Relaxed point defects in ZnCd4Se5 (I-4)

Each is one defect in a periodic cell, named by the atoms that it adds and removes. Nearby atoms may have rearranged, and its site needn't be the most stable one. Unless it was free, the lattice is the bulk crystal's, which may come from another functional.

One Se vacancy (Cd24Se29Zn6), relaxed in HSE06:
59
Lattice="4.7828 4.7828 9.0831 -4.7828 -4.7828 9.0831 9.5656 -9.5656 0" pbc="T T T"
Se 6.811 -5.743 1.65
Se 3.024 -3.946 1.619
Cd 9.096 -6.826 2.798
Zn 4.906 -4.843 3.045
Cd 1.081 -2.834 3.07
Se 5.664 -2.935 4.435
Se 7.857 -8.6 4.517
Se 3.956 -6.641 4.479
Se 1.773 -0.741 4.546
Se 0.023 -4.755 4.565
Cd 7.609 -3.824 6.036
Cd 3.75 -1.879 5.98
Zn 9.506 -9.589 6.087
Cd 5.86 -7.685 6.064
Cd 1.994 -5.751 6.061
Cd 11.49 -5.722 6.064
Cd -1.922 -3.739 6.075
Se 0.914 -7.723 7.504
Se 10.44 -7.737 7.48
Se 8.7 -1.842 7.474
Se 4.773 0.01 7.546
Se 2.936 -3.828 7.638
Se -1.024 -1.784 7.614
Se 4.933 -9.641 7.694
Se 6.599 -5.68 7.657
Zn 4.602 4.337 8.767
Cd 2.887 -8.621 9.072
Cd 8.558 -6.773 9.094
Cd -0.946 -6.74 9.144
Zn 4.758 -4.762 9.078
Cd 0.924 -2.854 9.089
Cd 6.734 -0.973 9.055
Cd 2.791 0.905 9.081
Cd 10.528 -2.8 9.162
Cd 6.6 -10.812 9.517
Se 3.844 -6.571 10.509
Se 5.675 -2.942 10.503
Se 3.906 2.881 10.529
Se 9.555 -4.802 10.587
Se -0.206 -4.688 10.643
Se 7.693 -8.667 10.741
Se 1.797 -0.915 10.716
Cd -2.371 -3.468 11.851
Zn 9.542 -9.529 12.15
Cd 1.842 -5.695 12.067
Cd 11.522 -5.702 12.109
Cd 7.623 -3.794 12.116
Cd 3.821 -1.919 12.126
Cd 5.724 -7.55 12.158
Se 10.49 -7.702 13.532
Se -0.96 -1.809 13.502
Se 4.791 -9.574 13.595
Se 2.964 -3.894 13.693
Se 6.645 -5.645 13.762
Cd 0.934 -2.863 15.046
Cd 8.665 -6.676 15.169
Zn 4.786 -4.765 15.167
Se 1.857 -0.931 16.692
Se 7.748 -8.638 16.764
